Relaxed surfaces of MoTe2 (R-3m)

Miller indices refer to the conventional cell with roughly a = 3.5 Å, c = 42.2 Å. A slab's termination, or an adsorbate's site, needn't be the most stable one. Unless it was free, the lattice is the bulk crystal's, which may come from another functional.

A (0001) slab (2 Mo and 4 Te atoms), relaxed in r2SCAN+rVV10:
6
Lattice="3.5445 0 0 -1.7722 3.0696 0 0 0 25.2497" pbc="T T F"
Te 0 0 7.29
Mo 1.772 1.023 9.082
Te 0 0 10.876
Te 1.772 1.023 14.373
Mo 0 0 16.168
Te 1.772 1.023 17.96
